Relaxed surfaces of MgS3Cs2 (P21/c)

Miller indices refer to the conventional cell with roughly a = 6.9 Å, b = 13.7 Å, c = 8.2 Å, beta = 93.8°. A slab's termination, or an adsorbate's site, needn't be the most stable one. Unless it was free, the lattice is the bulk crystal's, which may come from another functional.

A (21-1) slab (32 Cs, 16 Mg and 48 S atoms), relaxed in r2SCAN+rVV10 with the first 46 atoms held:
96
Lattice="15.5876 0 0 7.4013 15.3446 0 0 0 31.5764" pbc="T T F"
Cs 16.31 7.598 12.93
S 13.424 14.509 13.064
S 15.484 0.053 13.539
S 9.225 6.311 13.505
Cs 3.202 1.246 13.621
S 13.289 6.245 13.627
Cs 19.301 14.917 13.579
Cs 11.413 9.143 13.755
Mg 15.134 12.934 13.767
Mg 7.44 12.988 13.795
S 14.594 10.554 14.07
S 4.055 7.711 14.253
Mg 11.208 5.277 14.528
Mg 3.514 5.331 14.556
Cs 7.236 9.122 14.568
Cs 8.046 1.674 14.702
Cs 14.935 3.347 14.744
S 20.947 12.02 14.697
S 11.351 2.867 14.784
S 9.424 11.954 14.818
S 5.224 3.756 15.259
Cs 17.926 10.667 15.393
S 16.48 13.794 15.645
S 13.581 10.559 15.931
Cs 12.134 13.686 16.183
S 17.435 5.252 16.317
Cs 7.725 5.661 16.832
S 11.308 6.142 16.793
S 20.637 12.399 16.759
Cs 14.614 7.334 16.874
S 9.114 12.334 16.88
Mg 3.557 3.678 17.02
Mg 11.451 3.731 17.048
Cs 22.825 15.232 17.009
S 3.017 1.298 17.323
S 15.467 13.799 17.506
Mg 7.033 11.366 17.781
Mg 14.927 11.419 17.81
Cs 18.648 15.21 17.821
S 9.37 2.763 17.95
Cs 3.87 7.763 17.955
S 7.176 8.955 18.037
Cs 10.759 9.436 17.997
S 13.434 2.698 18.071
S 16.636 9.844 18.512
Cs 6.35 1.411 18.647
Cs 18.261 14.632 9.192
S 15.65 0.559 9.281
S 7.988 1.056 9.742
Cs 15.875 3.945 9.74
S 17.658 7.98 9.981
S 13.708 0.996 10.081
Cs 7.851 9.209 10.185
S 11.228 9.69 10.306
Cs 14.782 10.029 10.296
S 3.503 3.954 10.909
Mg 11.381 7.477 10.851
Mg 3.409 6.411 11.005
Mg 22.533 14.674 11.277
S 9.237 1.43 11.441
Cs 11.834 3.462 11.412
S 9.406 6.158 11.388
Cs 10.677 12.847 11.354
S 13.493 6.469 11.515
S 7.056 12.257 11.511
Mg 15.208 14.747 11.483
Cs 19.437 10.499 11.631
S 16.657 12.829 11.842
Cs 6.811 3.98 11.914
S 2.262 4.571 12.526
S 5.209 7.264 12.511
S 1.863 1.745 19.065
S 4.81 4.438 19.05
Cs 15.849 5.028 19.662
S 13.404 11.524 19.734
Cs 10.624 13.854 19.946
S 9.166 2.539 20.061
S 13.423 7.579 20.135
Mg 14.853 9.606 20.093
S 7.417 12.096 20.066
S 13.254 2.851 20.188
Cs 10.826 5.547 20.164
Cs 19.384 11.507 20.222
Mg 7.528 9.679 20.3
Mg 3.663 2.598 20.571
Mg 11.279 1.532 20.725
S 3.569 5.054 20.667
Cs 15.279 14.324 21.28
S 18.832 14.663 21.271
Cs 22.21 15.144 21.391
S 8.951 8.012 21.496
S 5.002 1.029 21.595
Cs 6.785 5.064 21.837
S 14.671 7.953 21.834
S 7.01 8.45 22.296
Cs 11.8 9.722 22.385

A (21-1) slab (48 Cs, 24 Mg and 72 S atoms), relaxed in r2SCAN+rVV10 with the first 46 atoms held:
144
Lattice="15.5876 0 0 7.4013 15.3446 0 0 0 38.083" pbc="T T F"
Cs 12.134 13.686 16.183
S 17.435 5.252 16.317
Cs 7.725 5.661 16.832
S 11.308 6.142 16.793
S 20.637 12.399 16.759
Cs 14.614 7.334 16.874
S 9.114 12.334 16.88
Mg 3.557 3.678 17.02
Mg 11.451 3.731 17.048
Cs 22.825 15.232 17.009
S 3.017 1.298 17.323
S 15.467 13.799 17.506
Mg 7.033 11.366 17.781
Mg 14.927 11.419 17.81
Cs 18.648 15.21 17.821
S 9.37 2.763 17.95
Cs 3.87 7.763 17.955
S 7.176 8.955 18.037
Cs 10.759 9.436 17.997
S 13.434 2.698 18.071
S 16.636 9.844 18.512
Cs 6.35 1.411 18.647
S 4.903 4.538 18.898
S 2.004 1.303 19.185
Cs 16.145 4.43 19.436
S 13.26 11.341 19.571
S 9.06 3.143 20.012
S 7.133 12.23 20.046
S 13.124 3.077 20.133
Cs 19.137 11.749 20.086
Cs 10.438 13.422 20.128
Cs 11.248 5.975 20.262
Mg 7.276 9.82 20.302
Mg 14.97 9.766 20.273
S 14.429 7.386 20.577
S 3.89 4.543 20.76
Mg 11.044 2.109 21.035
Mg 3.35 2.163 21.063
Cs 7.071 5.954 21.074
S 5.195 8.852 21.203
Cs 15.282 13.851 21.209
Cs 14.77 0.179 21.251
S 9.259 8.786 21.324
S 18.588 15.044 21.29
S 5.06 0.588 21.765
Cs 17.762 7.499 21.9
S 14.758 0.935 9.71
Cs 18.924 14.738 9.764
S 8.467 1.147 9.999
Cs 15.535 4.416 10.142
Cs 7.611 9.447 10.2
S 17.276 7.887 10.341
Cs 14.557 10.022 10.543
Cs 11.351 3.691 10.603
S 10.872 9.847 10.752
S 3.364 3.97 10.853
S 8.959 6.125 11.124
Mg 3.267 6.414 11.127
Mg 10.848 7.592 11.144
S 13.642 1.433 11.471
S 13.113 6.812 11.453
Cs 19.314 10.405 11.644
S 6.778 12.459 11.56
Mg 15.44 14.729 11.615
Mg 22.603 14.862 11.648
Cs 10.601 12.987 11.658
S 9.384 1.439 11.919
S 16.802 12.757 11.928
Cs 6.737 3.776 11.981
S 5.275 7.19 12.34
S 2.287 4.49 12.617
S 13.222 5.409 13.016
S 13.552 14.359 13.056
S 9.406 6.456 13.186
Cs 3.65 1.439 13.326
Cs 16.035 7.3 13.347
S 8.201 15.139 13.715
Mg 15.2 12.722 13.758
Mg 7.584 12.828 13.849
Cs 19.198 14.855 13.756
S 4.048 7.692 14.006
Cs 11.644 8.978 14.059
S 14.726 10.361 14.224
Mg 11.215 5.159 14.449
Cs 15.057 2.951 14.517
Cs 7.198 8.973 14.538
Mg 3.589 5.336 14.568
S 21.008 12.049 14.7
S 11.306 2.793 14.845
S 9.482 11.582 14.927
Cs 8.009 1.461 15.061
S 5.282 3.786 15.298
Cs 18.064 10.545 15.453
S 16.532 13.587 15.689
S 13.598 10.594 15.993
S 16.299 10.592 22.09
S 13.364 7.598 22.394
Cs 11.832 10.64 22.63
S 1.625 2.054 22.785
Cs 14.486 4.379 23.022
S 11.189 3.048 23.237
S 4.827 9.603 23.156
S 8.888 9.136 23.383
Mg 3.318 0.505 23.515
Cs 7.11 12.213 23.545
Mg 11.28 0.681 23.634
Cs 7.438 2.889 23.566
S 15.17 10.824 23.859
Cs 18.252 12.208 24.024
S 10.26 13.493 24.077
Mg 6.725 8.357 24.234
Cs 10.698 6.33 24.327
Mg 14.696 8.463 24.325
S 6.107 6.046 24.368
Cs 13.862 13.885 24.736
Cs 3.257 4.402 24.757
S 20.49 14.729 24.896
S 16.345 6.827 25.027
S 9.273 0.432 25.067
S 4.62 1.351 25.466
S 9.033 13.995 25.743
Cs 15.758 2.064 26.102
S 13.111 4.402 26.164
S 13.094 8.428 26.155
Mg 7.294 6.323 26.435
Cs 19.295 8.198 26.425
Cs 10.583 10.781 26.439
Mg 14.456 6.456 26.468
S 7.53 8.726 26.523
S 8.853 4.407 26.612
S 16.783 14.373 26.63
Mg 19.048 13.594 26.939
Mg 11.041 14.772 26.956
S 20.937 15.06 26.959
S 3.543 1.871 27.23
S 19.024 11.338 27.331
Cs 11.144 2.149 27.48
Cs 15.34 11.163 27.54
S 12.62 13.298 27.742
Cs 6.96 1.424 27.941
Cs 6.697 11.738 27.883
S 14.028 4.693 28.084
Cs 10.972 6.447 28.319
S 7.736 4.906 28.373
